Relaxed surfaces of GaTaW8Se3S15 (P-3m1)

Miller indices refer to the conventional cell with roughly a = 9.6 Å, c = 13.6 Å. A slab's termination, or an adsorbate's site, needn't be the most stable one. Unless it was free, the lattice is the bulk crystal's, which may come from another functional.

A (10-11) slab (8 Ga, 120 S, 24 Se, 8 Ta and 64 W atoms), relaxed in r2SCAN+rVV10 with the first 80 atoms held:
224
Lattice="16.6389 0 0 -5.5757 18.4393 0 0 0 29.1315" pbc="T T F"
S 1.231 2.056 12.198
S 0.35 5.137 12.22
S -0.624 8.19 12.198
S -1.557 11.276 12.198
S -2.438 14.357 12.22
S -3.412 17.41 12.198
Se 7.995 7.449 12.76
Se 5.207 16.669 12.76
W 12.183 0.342 12.902
S 10.007 1.358 12.884
W 11.276 3.41 12.915
S 9.083 4.414 12.884
W 10.331 6.466 12.902
W 9.395 9.561 12.902
S 7.219 10.578 12.884
W 8.489 12.629 12.915
S 6.295 13.634 12.884
W 7.543 15.685 12.902
W 2.486 0.752 13.797
S 3.756 2.803 13.827
W 1.58 3.82 13.809
W 0.644 6.915 13.809
S 1.892 8.967 13.827
W -0.302 9.971 13.797
S 0.968 12.023 13.827
W -1.208 13.039 13.809
W -2.144 16.135 13.809
S -0.896 18.187 13.827
Se 2.98 5.932 13.951
Se 0.192 15.152 13.951
S 12.532 2.106 14.514
S 11.599 5.191 14.514
S 10.625 8.244 14.491
S 9.744 11.325 14.514
S 8.811 14.411 14.514
S 7.837 17.464 14.491
S 0.298 0.09 14.576
S -0.617 3.143 14.556
S -1.56 6.262 14.556
S -2.49 9.31 14.576
S -3.404 12.363 14.556
S -4.347 15.481 14.556
S 8.144 2.463 15.202
Se 7.053 5.464 15.162
W 8.432 7.581 15.247
Se 6.111 8.579 15.162
S 5.356 11.682 15.202
Se 4.265 14.683 15.162
W 5.644 16.801 15.247
Se 3.323 17.799 15.162
W 10.331 1.453 15.262
W 9.405 4.515 15.262
W 7.543 10.672 15.262
W 6.617 13.734 15.262
Ga 5.547 1.677 15.762
Ga 2.759 10.897 15.762
S 2.832 0.856 16.182
W 0.654 1.869 16.169
S 1.947 3.902 16.189
Ta -0.286 4.945 16.175
S 0.995 7.05 16.189
W -1.208 8.026 16.169
S 0.044 10.076 16.182
W -2.134 11.089 16.169
S -0.841 13.122 16.189
Ta -3.074 14.165 16.175
S -1.793 16.27 16.189
W -3.995 17.246 16.169
S 11.564 0.134 16.847
S 9.701 6.297 16.847
S 8.776 9.353 16.847
S 6.913 15.516 16.847
S 10.69 3.232 16.858
S 7.902 12.452 16.858
S 15.125 1.21 16.97
S 14.136 4.275 16.96
S 13.262 7.373 16.97
S 12.338 10.43 16.97
S 11.348 13.494 16.96
S 10.474 16.593 16.97
Se 13.145 5.647 6.406
Se 11.289 11.805 6.403
S 9.135 17.858 6.562
S 4.051 3.156 7.504
S 2.333 8.837 7.504
S 0.181 15.148 7.555
S 6.475 0.258 7.747
S 2.75 12.593 7.749
Ga 6.923 17.188 7.758
S 5.034 6.553 7.885
Se 12.559 2.14 7.995
Se 8.851 14.398 7.994
S 10.867 8.318 8.084
W 14.752 0.875 8.416
W 12.909 7.01 8.426
W 11.842 10.536 8.424
W 9.976 16.667 8.416
W 13.639 4.393 8.452
W 10.998 13.12 8.45
Ga 8.332 7.551 8.771
Ta 5.214 1.83 9.024
Ta 2.566 10.586 9.025
S 6.639 3.817 9.105
S 4.855 9.717 9.106
W 1.515 13.967 9.085
S 2.802 15.941 9.093
W 0.635 16.871 9.085
W 4.313 4.832 9.234
W 3.481 7.587 9.234
S 13.52 9.12 9.404
S 15.291 2.976 9.5
S 11.59 15.215 9.497
S 3.098 0.956 9.808
S 0.322 10.14 9.809
S 10.797 18.359 9.791
S 2.177 4.068 9.861
S 14.482 6.067 9.872
S 1.279 7.04 9.861
S 12.627 12.193 9.871
S -0.598 13.229 9.876
S -1.532 16.313 9.877
S 11.829 0.264 10.503
S 10.976 3.322 10.51
W 12.265 5.341 10.536
S 10.037 6.328 10.492
S 9.074 9.513 10.492
W 10.381 11.569 10.536
S 8.19 12.536 10.51
S 7.206 15.555 10.504
Ta 8.475 17.657 10.527
W 13.14 2.289 10.563
Ta 11.302 8.449 10.579
W 9.419 14.596 10.562
Ga 8.104 2.575 10.655
Ga 5.385 11.565 10.654
W 0.66 11.923 11.437
W -1.208 18.098 11.437
S 5.632 1.725 11.45
W 3.422 2.728 11.453
W 2.551 5.802 11.488
W 1.572 8.846 11.454
S 2.858 10.904 11.451
Se 2.099 14.003 11.523
W -0.251 15.018 11.478
Se 1.143 17.165 11.523
Se 4.898 4.822 11.615
Se 3.96 7.918 11.615
S 14.392 1.015 12.173
S 13.491 4.058 12.179
S 12.55 7.125 12.186
S 11.607 10.243 12.185
S 10.692 13.317 12.178
S 9.755 16.35 12.173
S 7.176 0.456 17.649
Ta 8.463 2.56 17.642
S 6.224 3.596 17.648
W 7.53 5.631 17.645
W 6.602 8.704 17.645
Ta 5.676 11.779 17.642
W 4.743 14.851 17.646
W 3.814 17.924 17.645
S 5.364 6.654 17.656
S 4.388 9.676 17.651
S 3.439 12.816 17.653
S 2.577 15.872 17.656
Ga 3.032 5.956 18.501
Ga 0.257 15.157 18.506
W 15.399 2.986 18.572
S 0.015 5.063 18.607
W 14.457 6.058 18.566
W 13.566 9.127 18.583
W 12.604 12.214 18.57
S -2.739 14.247 18.595
W 11.701 15.264 18.555
W 10.76 18.343 18.588
Se 1.103 2.002 18.667
Se -0.751 8.135 18.677
Se -1.683 11.248 18.673
Se -3.546 17.385 18.665
S 13.155 2.283 19.067
S 9.463 14.596 19.098
S 9.751 1.247 19.25
S 8.802 4.365 19.249
S 7.892 7.417 19.242
S 11.284 8.444 19.228
S 6.961 10.464 19.248
S 6.024 13.586 19.248
S 5.105 16.638 19.241
S 10.344 11.554 19.264
S 12.222 5.342 19.352
S 8.544 17.661 19.478
W 7.562 0.608 20.031
Se 5.219 1.577 20.027
W 6.63 3.684 20.031
W 4.776 9.828 20.034
Se 2.436 10.799 20.034
W 3.851 12.904 20.035
W 5.724 6.762 20.068
W 2.939 15.983 20.069
S 4.412 4.748 20.153
S 3.52 7.716 20.161
S 1.633 13.966 20.164
S 0.731 16.932 20.154
W 13.595 3.891 20.734
W 11.744 10.267 20.674
W 10.737 13.429 20.729
W 14.399 1.276 20.785
W 12.508 7.252 20.848
W 9.897 16.102 20.823
S -0.817 3.141 20.928
S -4.532 15.356 20.914
S 14.631 6.053 21.035
S 12.859 12.342 20.996
Se -2.668 9.243 21.181
Se 10.989 18.406 21.218
S 7.839 2.371 21.587
S 6.92 5.422 21.627
S 5.984 8.542 21.627
S 5.061 11.592 21.589
S 4.141 14.644 21.628
S 3.191 17.762 21.627
S 12.971 2.28 22.334
S 9.318 14.439 22.346
S 11.293 6.868 22.554

A (10-12) slab (6 Ga, 90 S, 18 Se, 6 Ta and 48 W atoms), relaxed in r2SCAN+rVV10:
168
Lattice="9.6319 0 0 0 21.5035 0 0 0 30.0817" pbc="T T F"
S 0 10.059 7
Se 4.816 18.182 7.548
S 0 21.342 7.53
S 3.156 21.479 7.464
S 6.476 21.479 7.464
S 1.566 18.01 7.683
S 8.066 18.01 7.683
S 4.816 6.431 7.904
S 1.577 6.35 7.977
S 8.054 6.35 7.977
S 3.089 10.267 8.094
S 6.543 10.267 8.094
Ga 4.816 12.225 8.159
W 1.24 8.598 8.317
W 8.392 8.598 8.317
Ta 4.816 8.747 8.378
W 2.984 19.665 8.561
W 6.648 19.665 8.561
W 0 19.543 8.66
Ga 0 12.97 8.977
Se 3.208 15.619 9.211
Se 6.424 15.619 9.211
S 0 15.704 9.333
S 0 4.054 9.626
S 3.212 4.081 9.566
S 6.42 4.081 9.566
W 3.225 6.503 9.784
W 6.407 6.503 9.784
W 0 6.46 9.858
W 4.816 17.383 10.031
W 1.59 17.352 10.094
W 8.042 17.352 10.094
S 4.816 19.852 10.16
S 1.593 19.818 10.435
S 8.039 19.818 10.435
S 4.816 8.194 10.613
Se 1.609 8.303 10.7
Se 8.023 8.303 10.7
S 1.662 13.388 11.057
S 4.816 13.414 11.08
S 7.97 13.388 11.057
S 1.636 1.789 11.263
S 4.816 1.785 11.275
S 7.996 1.789 11.263
W 1.62 4.215 11.39
W 4.816 4.212 11.367
W 8.012 4.215 11.39
Ta 0 15.099 11.724
W 3.23 15.112 11.709
W 6.402 15.112 11.709
S 3.234 17.51 11.836
S 6.398 17.51 11.836
S 0 17.515 11.906
S 3.217 5.871 12.086
S 6.415 5.871 12.086
Se 0 5.939 12.308
Se 0 11.132 12.66
S 3.235 11.236 12.815
S 6.397 11.236 12.815
Ta 0 1.998 13.084
W 3.222 2.009 13.082
W 6.41 2.009 13.082
S 0 21.065 13.109
S 3.223 21.115 13.13
S 6.409 21.115 13.13
W 1.626 12.917 13.431
W 8.006 12.917 13.431
W 4.816 12.937 13.45
S 1.64 15.326 13.521
S 4.816 15.347 13.508
S 7.992 15.326 13.521
S 1.654 3.699 13.734
S 4.816 3.679 13.716
S 7.978 3.699 13.734
Ga 4.816 6.415 14.279
Se 1.627 8.957 14.472
Se 8.005 8.957 14.472
S 4.816 9.112 14.567
S 1.611 18.954 14.85
S 4.816 18.992 14.895
S 8.02 18.954 14.85
W 1.603 21.359 14.895
W 4.816 21.398 14.916
W 8.029 21.359 14.895
W 0 10.755 15.166
W 3.213 10.794 15.186
W 6.419 10.794 15.186
S 0 13.161 15.187
S 3.204 13.199 15.231
S 6.427 13.199 15.231
S 0 1.538 15.515
Se 3.189 1.692 15.61
Se 6.443 1.692 15.61
Ga 0 4.234 15.803
S 3.162 6.95 16.348
S 6.47 6.95 16.348
S 0 6.971 16.365
S 0 16.805 16.574
S 3.176 16.827 16.56
S 6.456 16.827 16.56
W 0 19.216 16.632
W 3.19 19.236 16.651
W 6.442 19.236 16.651
W 1.594 8.641 17
W 8.038 8.641 17
Ta 4.816 8.652 16.998
S 1.593 11.038 16.952
S 8.039 11.038 16.952
S 4.816 11.088 16.973
S 1.581 20.916 17.266
S 8.05 20.916 17.266
Se 4.816 21.021 17.422
Se 4.816 4.71 17.774
S 1.599 4.778 17.996
S 8.033 4.778 17.996
S 1.582 14.643 18.245
S 4.816 14.638 18.175
S 8.05 14.643 18.245
W 1.586 17.041 18.372
W 8.046 17.041 18.372
Ta 4.816 17.054 18.357
W 0 6.438 18.715
W 3.196 6.435 18.691
W 6.436 6.435 18.691
S 0 8.865 18.807
S 3.18 8.86 18.819
S 6.452 8.86 18.819
S 0 18.738 19.002
S 3.154 18.764 19.025
S 6.478 18.764 19.025
Se 3.207 2.347 19.381
Se 6.424 2.347 19.381
S 0 2.455 19.469
S 3.223 12.335 19.647
S 6.409 12.335 19.647
S 0 12.3 19.922
W 3.226 14.801 19.988
W 6.406 14.801 19.988
W 0 14.77 20.051
W 4.816 4.189 20.224
W 1.591 4.146 20.297
W 8.041 4.146 20.297
S 1.604 6.568 20.516
S 4.816 6.595 20.456
S 8.028 6.568 20.516
S 4.816 16.449 20.748
Se 1.608 16.534 20.871
Se 8.024 16.534 20.871
Ga 4.816 19.183 21.104
W 4.816 12.61 21.422
W 1.832 12.488 21.521
W 7.8 12.488 21.521
Ta 0 1.902 21.703
W 3.576 2.051 21.764
W 6.056 2.051 21.764
Ga 0 19.928 21.923
S 1.727 0.382 21.988
S 7.905 0.382 21.988
S 3.239 4.299 22.105
S 6.393 4.299 22.105
S 0 4.218 22.178
S 3.25 14.143 22.399
S 6.382 14.143 22.399
Se 0 13.971 22.534
S 1.66 10.673 22.618
S 7.972 10.673 22.618
S 4.816 10.811 22.552
S 4.816 0.59 23.082

A (10-11) slab (4 Ga, 60 S, 12 Se, 4 Ta and 32 W atoms), relaxed in r2SCAN+rVV10:
112
Lattice="9.6319 0 0 4.816 15.9267 0 0 0 28.2298" pbc="T T F"
S 3.315 7.546 5.915
S 6.317 7.546 5.915
Se 9.632 7.518 6.392
S 1.657 0.411 7.474
S 7.975 0.411 7.474
S 4.816 0.273 7.566
W 7.596 6.79 7.59
W 11.668 6.79 7.59
W 4.816 6.741 7.666
S 1.666 4.622 8.245
S 7.966 4.622 8.245
S 4.816 4.555 8.333
Se 8.019 12.961 8.684
Se 11.245 12.961 8.684
S 4.816 13.366 8.703
Ga 4.816 10.696 9.113
W 6.634 14.964 9.092
W 12.629 14.964 9.092
W 9.632 14.835 9.19
Ta 9.632 5.573 9.848
S 7.949 7.45 9.775
S 11.315 7.45 9.775
W 3.229 5.541 9.933
W 6.403 5.541 9.933
S 4.816 7.416 9.86
S 4.816 15.73 10.533
S 9.632 3.284 10.701
S 3.22 3.294 10.755
S 6.412 3.294 10.755
S 8.056 15.687 10.789
S 11.208 15.687 10.789
S 6.45 11.461 11.136
S 12.813 11.461 11.136
S 9.632 11.456 11.189
Ta 4.816 13.316 11.248
W 8.058 13.264 11.309
W 11.206 13.264 11.309
Ga 9.632 8.606 11.608
W 1.598 4.145 12.301
W 8.034 4.145 12.301
W 4.816 4.18 12.34
S 9.632 5.959 12.292
Se 3.186 6.123 12.398
Se 6.446 6.123 12.398
S 6.429 14.034 12.922
S 12.835 14.034 12.922
S 1.618 1.861 13.044
S 8.014 1.861 13.044
S 9.632 14.028 12.961
S 4.816 1.901 13.087
Se 4.816 9.754 13.39
S 8.033 9.91 13.536
S 11.231 9.91 13.536
W 6.427 11.707 13.552
W 9.632 11.72 13.591
W 12.837 11.707 13.552
W 9.632 2.658 14.639
W 3.205 2.671 14.678
W 6.427 2.671 14.678
S 1.599 4.468 14.693
S 8.033 4.468 14.693
Se 4.816 4.624 14.84
S 4.816 12.478 15.143
S 8.014 12.517 15.186
S 11.25 12.517 15.186
S 3.203 0.344 15.308
S 6.429 0.344 15.308
S 9.632 0.35 15.269
Se 3.186 8.256 15.832
Se 6.446 8.256 15.832
S 9.632 8.42 15.938
W 4.816 10.198 15.89
W 8.034 10.233 15.929
W 11.23 10.233 15.929
Ga 9.632 5.772 16.622
W 1.574 1.114 16.921
W 8.058 1.114 16.921
Ta 4.816 1.062 16.982
S 9.632 2.922 17.041
S 3.182 2.918 17.094
S 6.45 2.918 17.094
S 6.392 14.618 17.441
S 12.872 14.618 17.441
S 6.412 11.084 17.475
S 9.632 11.094 17.529
S 12.852 11.084 17.475
S 9.632 14.574 17.696
W 3.229 8.837 18.296
W 6.403 8.837 18.296
S 4.816 6.962 18.37
Ta 9.632 8.806 18.382
S 7.949 6.929 18.455
S 11.315 6.929 18.455
W 4.816 15.47 19.04
Ga 4.816 3.682 19.116
W 7.813 15.341 19.138
W 11.45 15.341 19.138
S 4.816 1.012 19.527
Se 1.613 1.417 19.546
Se 8.019 1.417 19.546
S 4.816 9.823 19.897
S 7.966 9.756 19.985
S 11.298 9.756 19.985
W 4.816 7.637 20.563
W 7.596 7.588 20.64
W 11.668 7.588 20.64
S 4.816 14.105 20.664
S 7.975 13.967 20.756
S 11.289 13.967 20.756
Se 9.632 6.861 21.838
S 3.315 6.832 22.315
S 6.317 6.832 22.315

A (13-41) slab (10 Ga, 150 S, 30 Se, 10 Ta and 80 W atoms), relaxed in r2SCAN+rVV10 with the first 106 atoms held:
280
Lattice="16.6389 0 0 2.8761 28.7267 0 0 0 26.0283" pbc="T T F"
Se 3.068 7.582 10.912
W 15.52 4.532 10.979
Ta 5.378 14.109 10.969
S 9.42 17.287 10.954
W 11.894 23.691 10.971
S 15.92 26.851 10.967
Ga 16.787 24.121 11.101
S 4.493 2.344 11.226
W 8.52 5.516 11.267
S 11.019 11.882 11.256
W 15.069 15.075 11.262
S 17.48 21.445 11.281
W 4.932 24.643 11.27
S 8.864 3.14 11.509
S 17.077 9.399 11.482
S 15.364 12.704 11.522
S 6.895 18.997 11.491
S 5.291 22.266 11.521
S 13.404 28.581 11.482
Se 15.073 0.518 11.714
W 0.732 7.028 11.737
Se 4.952 10.122 11.683
W 7.244 16.619 11.72
S 11.283 19.747 11.688
W 13.726 26.2 11.732
W 10.419 8.003 12.011
Se 12.717 14.513 12.033
W 16.94 17.558 12.015
W 6.783 27.139 12.028
Se 6.199 4.909 12.065
S 2.745 24.011 12.06
S 12.426 2.327 12.226
S 2.287 11.891 12.238
S 8.737 21.492 12.226
S 10.713 5.632 12.266
S 17.263 15.177 12.265
S 7.133 24.761 12.256
S 16.771 3.149 12.491
W 2.632 9.516 12.481
S 6.659 12.687 12.522
W 9.096 19.115 12.477
S 13.187 22.313 12.466
W 15.598 28.683 12.486
Ga 13.88 19.637 12.646
Ta 5.773 0.922 12.779
Se 8.083 7.449 12.836
W 12.271 10.499 12.769
S 14.747 16.907 12.781
W 2.134 20.067 12.777
S 4.608 26.471 12.794
S 14.237 4.855 13
S 12.623 8.119 12.997
S 4.104 14.428 13.031
S 2.49 17.692 13.029
S 10.623 24.034 12.998
S 8.98 27.239 13.031
S 1.98 5.64 13.247
Se 8.644 15.098 13.193
Ta 10.954 21.624 13.249
S 14.995 24.803 13.235
W 14.594 2.48 13.251
W 4.456 12.048 13.26
Ga 2.847 2.91 13.382
S 10.068 9.859 13.506
W 14.096 13.031 13.548
S 16.595 19.398 13.537
W 4.006 22.591 13.543
S 3.541 0.234 13.562
W 7.631 3.432 13.551
S 7.99 1.055 13.802
S 16.103 7.37 13.763
S 14.44 10.656 13.79
S 6.014 16.915 13.763
S 4.301 20.22 13.802
S 12.471 26.513 13.772
W 16.426 4.989 14.013
Se 4.01 8.033 13.995
W 6.308 14.544 14.017
Se 10.528 17.637 13.963
W 12.82 24.134 14.001
S 16.858 27.263 13.968
S 5.444 2.8 14.341
W 9.483 5.928 14.308
Se 11.775 12.425 14.346
W 15.995 15.519 14.292
Se 18.293 22.029 14.314
W 5.877 25.073 14.296
S 11.437 0.281 14.507
S 9.832 3.55 14.537
S 1.363 9.842 14.507
S 16.289 13.147 14.546
S 7.863 19.407 14.519
S 6.2 22.693 14.546
S 15.886 1.102 14.747
W 1.658 7.472 14.766
S 5.708 10.664 14.772
W 8.207 17.031 14.761
S 12.235 20.203 14.802
W 14.672 26.63 14.758
Ga 2.817 27.152 14.927
W 17.847 18.015 15.049
S 7.307 5.26 15.074
Ta 11.349 8.438 15.059
Se 13.659 14.965 15.116
S 3.684 24.422 15.062
W 7.709 27.583 15.057
S 5.366 15.632 6.555
S 11.815 25.233 6.604
S 14.945 6.1 6.828
Se 15.146 16.604 6.804
Se 6.425 27.1 6.833
S 8.705 6.885 6.907
S 6.259 0.017 7.554
S 12.664 9.749 7.634
S 2.517 19.272 7.633
Ga 2.762 4.885 7.868
S 1.95 7.218 7.861
W 12.297 11.966 7.881
S 8.431 16.848 7.87
W 18.64 21.392 7.864
S 14.935 26.306 7.993
S 3.483 1.947 8.123
W 5.728 2.106 8.089
W 4.76 14.181 8.135
Se 16.285 21.196 8.133
S 4.171 22.283 8.087
W 11.27 23.729 8.144
W 14.874 4.333 8.198
S 10.053 11.452 8.15
S 8.068 2.9 8.301
Ta 14.188 14.752 8.332
W 7.844 5.298 8.371
S 16.161 8.995 8.418
S 14.605 12.35 8.398
Se 14.012 0.11 8.507
S 5.967 18.501 8.46
S 10.217 19.36 8.546
S 12.457 28.055 8.5
Se 3.254 26.864 8.644
S 5.559 4.538 8.706
Ta 16.377 6.59 8.75
S 3.803 9.761 8.651
Ga 10.755 16.915 8.677
W 6.219 16.053 8.819
W 12.728 25.644 8.843
S 11.906 14.125 8.918
W 3.96 24.599 8.869
S 18.344 23.726 9.013
W 5.807 26.683 8.968
W 9.435 7.412 9.105
W 15.937 17.035 9.083
S 11.513 1.85 9.18
S 1.321 11.473 9.236
S 5.692 12.303 9.208
S 7.846 21.066 9.157
Se 12.327 21.795 9.219
S 6.251 24.365 9.194
Se 16.087 2.549 9.256
S 16.397 14.734 9.3
S 9.937 5.124 9.373
W 1.641 9.093 9.447
W 8.079 18.663 9.425
W 14.606 28.163 9.425
W 11.321 10.011 9.646
W 4.747 0.388 9.718
W 17.799 19.605 9.691
S 3.141 14.04 9.818
S 13.349 4.391 9.897
Se 7.075 7.093 9.868
S 11.666 7.654 9.94
S 13.76 16.548 9.868
S 18.17 17.238 9.943
S 9.702 23.607 9.869
S 8.028 26.825 9.986
W 13.631 1.954 10.147
W 3.467 11.564 10.145
S 1.082 5.168 10.21
Ga 8.38 12.099 10.198
S 7.626 14.761 10.176
W 9.938 21.151 10.171
S 14.098 24.317 10.212
W 6.746 3.107 10.435
S 9.163 9.374 10.453
W 13.214 12.593 10.462
S 15.64 18.95 10.477
Ta 3.074 22.154 10.487
Se 5.306 28.63 10.526
S 7.001 0.664 10.67
S 13.521 10.211 10.724
S 3.377 19.737 10.73
S 15.147 6.937 10.774
S 5.003 16.529 10.767
S 11.49 26.081 10.781
S 8.113 25.192 15.247
S 13.35 2.81 15.299
S 11.724 6.017 15.261
S 3.206 12.336 15.305
S 1.58 15.61 15.255
S 9.726 21.883 15.358
Ta 13.653 0.393 15.541
Se 14.297 22.643 15.502
S 1.087 3.597 15.551
W 3.513 9.954 15.566
S 7.564 13.172 15.575
W 9.981 19.44 15.593
Ga 8.347 10.448 15.831
S 15.645 17.378 15.818
S 5.505 26.957 15.817
W 6.789 1.396 15.858
S 9.101 7.786 15.852
W 13.261 10.983 15.883
W 3.096 20.593 15.881
S 11.575 24.449 16.042
S 15.196 5.309 16.085
S 5.061 14.893 16.089
S 3.378 18.155 16.132
S 2.968 5.999 16.161
S 13.586 8.507 16.21
Se 9.653 15.453 16.161
S 9.902 27.667 16.159
W 15.567 2.942 16.338
W 11.98 22.159 16.31
W 5.406 12.536 16.382
W 8.648 3.883 16.603
W 15.086 13.454 16.581
W 4.997 23.111 16.603
S 16.969 7.813 16.728
S 6.79 17.423 16.655
Se 4.401 0.752 16.809
S 11.036 10.244 16.821
S 15.406 11.074 16.792
Se 17.279 19.998 16.772
S 5.215 20.697 16.849
S 13.352 26.909 16.834
S 8.881 1.481 16.871
W 0.79 5.512 16.945
W 7.292 15.134 16.923
S 17.898 27.547 17.015
S 4.821 8.422 17.111
W 13.796 24.591 17.061
W 10.509 6.494 17.209
W 6.875 25.63 17.185
W 15.643 26.675 17.16
Ta 16.989 15.957 17.279
S 11.169 18.009 17.322
Ga 5.972 5.632 17.351
S 12.924 12.785 17.377
Se 16.349 24.409 17.384
S 6.51 3.187 17.482
Se 2.715 22.437 17.521
S 7.146 23.218 17.529
S 10.76 4.045 17.568
S 2.122 10.196 17.631
S 17.205 13.552 17.61
Ta 2.539 7.795 17.696
W 8.883 17.248 17.657
S 8.659 19.647 17.727
W 1.853 18.214 17.83
S 12.557 0.264 17.942
Se 0.442 1.351 17.895
W 11.967 8.366 17.893
S 6.674 11.095 17.878
W 11 20.441 17.94
S 13.244 20.6 17.905
W 8.334 27.544 17.885
S 4.668 24.968 18.036
W 4.431 10.581 18.148
W 14.726 1.154 18.165
S 8.296 5.699 18.158
S 14.777 15.329 18.168
Ga 13.965 17.662 18.161
S 14.21 3.275 18.395
S 4.063 12.798 18.394
S 10.468 22.53 18.474
S 8.022 15.662 19.121
Se 1.582 5.943 19.224
S 1.782 16.447 19.2
Se 13.178 24.173 19.195
S 7.788 26.041 19.425
S 11.361 6.915 19.474

A (12-32) slab (8 Ga, 120 S, 24 Se, 8 Ta and 64 W atoms), relaxed in r2SCAN+rVV10:
224
Lattice="16.6389 0 0 5.4875 22.9142 0 0 0 26.2245" pbc="T T F"
S 19.187 13.188 6.503
S 15.404 20.94 6.546
S 6.176 5.649 6.6
Se 12.556 12.691 7.314
S 20.14 16.508 7.25
S 10.923 1.265 7.418
S 8.359 21.414 7.438
S 15.804 5.949 7.518
S 7.247 8.887 7.476
Ga 5.125 18.305 7.509
W 7.63 4.445 7.788
W 3.968 12.024 7.759
W 16.852 19.743 7.751
S 12.725 17.512 7.919
S 3.21 2.299 8.055
Se 10.046 4.392 8.07
S 16.037 9.893 8.061
Se 6.389 11.958 8.071
S 19.151 19.645 8.115
W 20.005 14.303 8.528
W 7.022 6.725 8.621
Ta 14.001 10.978 8.607
W 10.746 18.284 8.566
W 16.232 22.011 8.584
W 1.253 3.163 8.807
S 17.751 15.329 8.75
S 8.504 0.101 8.899
S 4.797 7.734 8.931
S 11.617 20.508 8.852
S 2.441 5.225 9.035
Se 5.659 14.944 9.149
Se 9.892 16.119 9.147
S 15.406 12.842 9.15
Ta 18.923 17.321 9.229
S 18.427 22.554 9.222
Se 0.478 0.935 9.333
W 9.726 2.04 9.277
S 9.202 7.278 9.309
S 13.5 8.69 9.344
W 6.04 9.662 9.329
W 9.409 21.308 9.29
W 16.866 5.91 9.374
W 13.225 13.703 9.44
Ga 11.16 9.509 9.576
S 7.509 3.142 9.694
S 3.813 10.756 9.688
S 16.681 18.442 9.653
S 5.082 0.4 9.881
S 17.947 8.026 9.891
S 14.467 15.684 9.928
S 11.957 2.533 10.1
S 4.559 17.795 10.124
S 9.076 19.142 10.149
S 8.224 10.178 10.222
W 12.283 16.624 10.189
W 2.89 1.279 10.255
Ga 13.496 4.735 10.32
W 8.865 5.116 10.321
W 15.788 9.038 10.288
W 5.208 12.715 10.296
W 18.114 20.395 10.267
S 16.333 3.907 10.478
S 12.703 11.652 10.533
S 19.643 13.64 10.724
S 6.674 6.02 10.828
S 15.927 21.308 10.795
S 4.133 3.268 10.91
S 13.536 18.597 10.867
S 17.087 10.92 10.961
Se 20.5 20.827 10.975
S 11.096 5.571 11.095
Se 7.558 13.181 11.097
W 11.754 0.396 11.211
S 15.492 6.815 11.178
S 11.897 14.521 11.222
W 4.281 15.643 11.207
Ta 11.328 19.592 11.19
W 1.983 4.297 11.293
W 7.975 8.03 11.282
W 14.959 11.954 11.338
Se 7.96 21.938 11.261
S 9.551 1.345 11.59
S 5.788 8.991 11.639
S 18.727 16.621 11.551
S 3.26 6.265 11.833
S 12.554 21.59 11.798
S 16.272 13.901 11.915
Se 14.118 0.927 11.974
Ta 10.827 3.346 12.124
S 10.203 8.491 12.093
S 6.483 16.047 12.095
S 11.002 17.34 12.147
W 20.02 18.591 12.074
W 10.324 22.476 12.148
W 17.7 7.173 12.196
W 7.075 10.951 12.185
W 14.105 14.901 12.208
Se 1.57 2.004 12.326
Se 14.445 9.671 12.339
S 4.913 11.912 12.539
Ga 8.372 18.147 12.536
S 17.894 19.599 12.508
S 8.632 4.315 12.577
S 6.107 1.537 12.687
S 2.312 9.138 12.752
S 15.376 16.852 12.775
S 13.109 3.754 12.986
S 5.591 18.928 12.962
W 19.194 21.574 13.029
W 3.93 2.461 13.149
W 9.921 6.305 13.076
S 9.297 11.371 13.063
W 6.159 13.886 13.106
W 13.179 17.794 13.119
S 17.381 5.012 13.239
W 16.783 10.105 13.196
S 10.041 20.308 13.161
S 13.747 12.751 13.263
S 7.744 7.228 13.538
S 3.963 14.827 13.45
S 17.026 22.541 13.473
S 5.219 4.45 13.648
S 18.083 12.08 13.716
Ga 10.967 13.532 13.688
S 14.425 19.767 13.686
Se 12.281 6.761 13.898
Se 21.533 22.008 13.886
W 12.79 1.592 14.029
W 5.234 16.778 14.017
W 12.264 20.728 14.04
S 3.648 0.274 14.131
Ta 3.024 5.419 14.1
W 9.015 9.203 14.076
S 8.336 14.339 14.078
S 12.855 15.632 14.129
W 15.958 13.088 14.151
Se 16.372 7.838 14.25
S 19.705 17.779 14.31
S 10.591 2.5 14.392
S 6.785 10.09 14.427
S 4.3 7.42 14.634
S 13.55 22.688 14.586
S 17.25 15.058 14.673
W 5.876 0.735 14.943
W 11.868 4.468 14.931
W 21.019 19.725 14.887
S 14.998 1.951 15.046
W 2.097 8.369 15.013
Se 11.378 9.741 14.963
Ta 8.011 12.087 15.034
W 15.057 16.036 15.018
S 7.441 17.159 15.002
S 2.755 3.194 15.129
Se 11.781 18.499 15.127
Se 15.477 10.852 15.25
S 9.718 5.497 15.315
S 18.891 20.76 15.264
S 7.177 2.745 15.397
S 3.412 10.371 15.43
S 5.802 13.083 15.357
S 16.335 18.04 15.501
S 14.157 4.858 15.747
S 6.635 20.028 15.692
W 4.986 3.649 15.903
Ga 16.994 4.03 15.904
W 14.131 18.964 15.929
W 20.189 22.641 15.937
W 10.961 7.486 15.97
W 17.864 11.285 15.957
W 7.056 15.055 16.036
S 11.115 21.501 16.003
S 1.894 6.232 16.124
S 10.263 12.537 16.076
S 14.78 13.885 16.101
S 12.543 0.739 16.333
S 8.769 8.365 16.344
S 4.872 15.995 16.296
S 6.342 5.623 16.531
S 15.525 20.924 16.537
S 19.296 13.237 16.571
Ga 8.179 22.17 16.649
W 6.114 17.977 16.784
S 0.351 0.075 16.88
S 4.649 1.487 16.915
W 13.624 2.855 16.85
W 4.125 6.725 16.948
Se 13.373 7.83 16.892
W 9.929 10.371 16.935
W 13.299 22.018 16.896
S 17.551 9.125 17.002
Ta 17.054 14.358 16.996
Se 9.447 15.561 17.078
Se 13.68 16.736 17.076
S 20.571 18.837 17.074
S 11.41 3.54 17.189
S 9.054 1.031 17.293
S 5.347 8.664 17.325
W 12.598 5.602 17.418
S 7.721 11.171 17.373
S 18.226 16.351 17.474
W 6.83 2.04 17.603
W 3.107 9.668 17.641
Ta 5.338 20.702 17.618
W 8.593 13.396 17.658
W 15.972 17.376 17.697
S 16.827 12.034 18.11
Se 3.805 4.373 18.154
S 10.641 6.466 18.169
Se 12.95 19.721 18.153
S 19.94 21.786 18.163
S 6.614 14.167 18.306
W 6.221 4.32 18.437
W 19.125 11.936 18.473
W 15.371 19.655 18.466
S 14.686 2.816 18.707
Ga 14.214 13.374 18.716
S 12.091 22.793 18.748
S 2.928 7.5 18.806
S 10.98 10.265 18.787
Se 6.783 18.989 18.91
S 15.838 15.172 18.974
S 7.675 3.116 19.625
S 3.935 10.74 19.678
S 16.791 18.491 19.722
